Relaxed point defects in KLuSnO4 (Pmc21)

Each is one defect in a periodic cell, named by the atoms that it adds and removes. Nearby atoms may have rearranged, and its site needn't be the most stable one. Unless it was free, the lattice is the bulk crystal's, which may come from another functional.

One interstitial H atom (HK12Lu12O48Sn12, charge +1), loosely relaxed in r2SCAN+rVV10:
85
Lattice="-9.74 0 0 0 0 -10.0283 0 -11.5908 0" pbc="T T T"
O -4.868 -5.48 -9.952
O -8.182 -5.52 -9.901
O -1.552 -5.524 -9.898
O -3.243 -7.75 -9.381
O -6.495 -7.749 -9.38
O 0 -7.661 -9.306
Lu -6.494 -4.16 -9.252
Lu -3.242 -4.16 -9.252
Lu 0.001 -10.077 -9.243
Lu -6.488 -10.007 -9.245
Lu -3.251 -10.007 -9.245
H -0.012 -6.695 -9.168
Lu -9.738 -4.07 -9.23
O -8.098 -2.681 -9.044
O -4.868 -2.715 -9.048
O -1.638 -2.682 -9.044
O -8.117 -10.481 -7.825
O -4.869 -10.474 -7.829
O -1.622 -10.48 -7.825
K -4.87 -6.915 -7.471
K -9.739 -1.204 -7.513
K -6.485 -1.202 -7.536
K -3.253 -1.203 -7.536
K -8.027 -6.913 -7.413
K -1.714 -6.914 -7.411
O -9.739 -4.526 -7.021
O -6.495 -4.521 -7.026
O -3.243 -4.521 -7.026
O -6.488 -8.647 -6.231
O -3.251 -8.648 -6.23
O 0.001 -8.628 -6.232
Sn -4.87 -9.951 -5.83
Sn -8.116 -9.943 -5.831
Sn -1.622 -9.943 -5.83
O -4.869 -2.135 -5.65
Sn -8.115 -4.184 -5.638
Sn -4.869 -4.184 -5.649
Sn -1.623 -4.184 -5.638
O -8.117 -2.135 -5.647
O -1.621 -2.135 -5.647
O -6.495 -11.185 -5.263
O -3.244 -11.185 -5.263
O 0.001 -11.179 -5.262
O -4.869 -6.124 -4.953
O -8.114 -6.119 -4.919
O -1.623 -6.119 -4.918
Lu -9.739 -7.444 -4.252
Lu -6.484 -7.446 -4.263
Lu -3.255 -7.446 -4.263
O -9.739 -3.842 -4.339
O -6.492 -3.845 -4.344
O -3.246 -3.845 -4.344
Lu -9.739 -1.595 -4.235
Lu -6.49 -1.599 -4.239
Lu -3.247 -1.599 -4.24
O -8.114 -8.898 -4.03
O -4.869 -8.908 -4.032
O -1.625 -8.897 -4.029
O -8.115 -1.108 -2.804
O -4.869 -1.122 -2.802
O -1.623 -1.108 -2.804
K -9.738 -10.398 -2.534
K -6.494 -10.403 -2.527
K -3.244 -10.403 -2.527
K -4.869 -4.681 -2.459
K -8.123 -4.671 -2.445
K -1.615 -4.671 -2.444
O -6.471 -7.061 -2.032
O -3.268 -7.06 -2.033
O 0.001 -7.1 -1.983
O -6.497 -2.968 -1.204
O -3.241 -2.968 -1.204
O -9.739 -2.943 -1.204
Sn -8.106 -1.655 -0.828
Sn -4.869 -1.667 -0.821
Sn -1.632 -1.655 -0.828
Sn -8.048 -7.406 -0.713
Sn -1.691 -7.409 -0.715
O -4.87 -9.453 -0.639
O -8.163 -9.422 -0.606
O -1.577 -9.424 -0.608
Sn -4.869 -7.407 -0.635
O -9.739 -0.414 -0.228
O -6.494 -0.407 -0.247
O -3.245 -0.408 -0.247

One interstitial H atom (HK12Lu12O48Sn12, charge -1), loosely relaxed in r2SCAN+rVV10:
85
Lattice="-9.74 0 0 0 0 -10.0283 0 -11.5908 0" pbc="T T T"
O -8.116 -5.465 -9.978
O -3.27 -7.758 -9.36
Lu -3.27 -10.004 -9.257
O -6.511 -7.733 -9.339
O -0.016 -7.743 -9.328
Lu -6.46 -4.153 -9.308
Lu -0.028 -4.17 -9.299
Lu -6.517 -9.98 -9.245
Lu -0.02 -9.991 -9.242
Lu -3.247 -4.159 -9.215
O -8.114 -2.692 -9.055
O -4.839 -2.657 -9.1
O -1.638 -2.67 -9.103
O -8.136 -10.494 -7.819
O -1.651 -10.479 -7.826
O -4.89 -10.448 -7.822
K -6.426 -1.159 -7.574
K -0.04 -1.187 -7.563
K -4.867 -6.934 -7.456
K -3.228 -1.205 -7.547
K -1.677 -6.967 -7.442
K -8.177 -6.81 -7.382
O -0.476 -4.668 -7.285
O -5.987 -4.576 -7.267
O -3.228 -4.539 -7.004
O -0.029 -8.669 -6.194
O -6.548 -8.615 -6.21
O -3.273 -8.647 -6.201
Sn -8 -3.836 -6.109
Sn -8.142 -9.98 -5.825
Sn -1.66 -9.975 -5.827
Sn -4.897 -9.924 -5.826
Sn -4.815 -4.186 -5.675
Sn -1.609 -4.236 -5.688
O -4.828 -2.1 -5.653
O -1.599 -2.153 -5.636
O -8.096 -1.795 -5.623
O -6.471 -11.151 -5.256
O -3.28 -11.194 -5.276
O -0.054 -11.188 -5.239
O -1.612 -6.18 -4.86
O -4.907 -6.136 -4.882
O -8.276 -6.174 -4.668
H -8.871 -5.361 -4.592
O -9.667 -3.913 -4.454
O -6.485 -3.784 -4.473
O -3.217 -3.859 -4.352
Lu -6.528 -7.458 -4.222
Lu -3.284 -7.443 -4.232
Lu -9.72 -1.654 -4.224
Lu -6.461 -1.581 -4.231
Lu -3.221 -1.607 -4.247
Lu -0.095 -7.61 -4.144
O -8.133 -8.963 -4.013
O -1.716 -8.991 -3.998
O -4.913 -8.901 -4.013
O -8.1 -1.099 -2.796
O -4.839 -1.062 -2.812
O -1.615 -1.069 -2.817
K -0.018 -10.453 -2.501
K -6.511 -10.405 -2.511
K -3.291 -10.405 -2.515
K -4.864 -4.667 -2.495
K -1.595 -4.691 -2.486
K -8.041 -4.613 -2.484
O -6.517 -7.096 -2.002
O -3.263 -7.114 -2.014
O -0.025 -7.118 -1.972
O -9.732 -2.932 -1.275
O -6.473 -2.925 -1.253
O -3.238 -2.945 -1.262
Sn -1.625 -1.651 -0.853
Sn -8.111 -1.645 -0.82
Sn -4.85 -1.64 -0.848
O -4.898 -9.451 -0.629
O -1.637 -9.457 -0.626
O -8.138 -9.449 -0.623
Sn -8.135 -7.396 -0.608
Sn -4.888 -7.4 -0.64
Sn -1.647 -7.406 -0.62
O -3.24 -0.39 -0.257
O -6.489 -0.393 -0.244
O -0.001 -0.401 -0.241
O -4.847 -5.462 -0.005
O -1.663 -5.467 0

One interstitial H atom (HK12Lu12O48Sn12, atomic moments summing to 0.8 μB), loosely relaxed in r2SCAN+rVV10:
85
Lattice="-9.74 0 0 0 0 -10.0283 0 -11.5908 0" pbc="T T T"
O -8.118 -5.463 -9.971
O -4.857 -5.466 -10.005
O -1.642 -5.471 -9.989
O -3.263 -7.752 -9.359
Lu -6.514 -9.981 -9.252
Lu -3.268 -10 -9.259
O -6.509 -7.735 -9.349
O -0.012 -7.745 -9.338
Lu -3.245 -4.152 -9.259
Lu -0.02 -4.154 -9.307
Lu -6.468 -4.148 -9.315
Lu -0.018 -9.991 -9.249
O -4.849 -2.674 -9.085
O -1.634 -2.679 -9.089
O -8.113 -2.698 -9.046
O -8.134 -10.488 -7.825
O -4.889 -10.452 -7.825
O -1.648 -10.484 -7.83
K -6.436 -1.161 -7.579
K -0.041 -1.181 -7.571
K -4.876 -6.913 -7.467
K -1.645 -6.929 -7.451
K -3.234 -1.205 -7.548
K -8.158 -6.853 -7.409
O -0.221 -4.556 -7.155
O -6.218 -4.536 -7.162
O -3.23 -4.539 -7.029
O -0.03 -8.667 -6.203
O -6.54 -8.615 -6.214
O -3.268 -8.636 -6.213
Sn -8.031 -3.912 -5.995
Sn -8.138 -9.969 -5.838
Sn -1.66 -9.97 -5.839
Sn -4.894 -9.922 -5.836
Sn -4.829 -4.186 -5.667
Sn -1.617 -4.223 -5.675
O -4.839 -2.121 -5.653
O -8.105 -1.898 -5.679
O -1.597 -2.161 -5.632
O -6.483 -11.162 -5.263
O -3.28 -11.194 -5.277
O -0.038 -11.192 -5.246
O -1.6 -6.16 -4.881
O -4.91 -6.126 -4.905
O -8.279 -6.145 -4.741
H -8.926 -5.394 -4.545
O -9.633 -3.914 -4.453
O -6.521 -3.804 -4.462
O -3.224 -3.862 -4.354
Lu -0.09 -7.614 -4.156
Lu -6.523 -7.459 -4.224
Lu -3.28 -7.438 -4.24
Lu -9.725 -1.616 -4.233
Lu -6.465 -1.573 -4.242
Lu -3.228 -1.602 -4.243
O -1.711 -8.98 -4.01
O -8.129 -8.95 -4.023
O -4.908 -8.892 -4.023
O -8.102 -1.109 -2.813
O -4.852 -1.088 -2.82
O -1.611 -1.09 -2.822
K -6.507 -10.402 -2.516
K -3.288 -10.406 -2.52
K -0.017 -10.443 -2.502
K -4.87 -4.671 -2.489
K -1.592 -4.69 -2.477
K -8.043 -4.628 -2.463
O -6.514 -7.086 -2.01
O -3.258 -7.092 -2.016
O -0.02 -7.103 -1.986
O -3.24 -2.95 -1.253
O -9.728 -2.941 -1.256
O -6.48 -2.934 -1.241
Sn -8.11 -1.643 -0.823
Sn -4.855 -1.643 -0.843
Sn -1.625 -1.65 -0.847
O -8.136 -9.451 -0.632
O -4.893 -9.452 -0.635
O -1.637 -9.458 -0.632
Sn -8.132 -7.4 -0.617
Sn -4.883 -7.404 -0.641
Sn -1.642 -7.409 -0.623
O -6.489 -0.4 -0.251
O -3.243 -0.401 -0.258
O 0.001 -0.408 -0.249
